Relaxed crystal structures

Dy3S4 (I-43d), relaxed in r2SCAN:
{"group": "I-43d", "cell": {"a": 8.288}, "sites": [["Dy", "12a", 0.375, 0, 0.25], ["S", "16c", 0.0706, 0.0706, 0.0706]]}

Nd3S4 (I-43d), relaxed in r2SCAN:
{"group": "I-43d", "cell": {"a": 8.592}, "sites": [["Nd", "12a", 0.375, 0, 0.25], ["S", "16c", 0.0734, 0.0734, 0.0734]]}

Tb3Se4 (I-43d), relaxed in r2SCAN:
{"group": "I-43d", "cell": {"a": 8.7}, "sites": [["Tb", "12a", 0.375, 0, 0.25], ["Se", "16c", 0.0701, 0.0701, 0.0701]]}

Tb3Te4 (Pbam), relaxed in r2SCAN:
{"group": "Pbam", "cell": {"a": 7.294, "b": 15.06, "c": 4.382}, "sites": [["Tb", "2a", 0, 0, 0], ["Tb", "4h", 0.0103, 0.2512, 0.5], ["Te", "4g", 0.2422, 0.6655, 0], ["Te", "4h", 0.2376, 0.9152, 0.5]]}
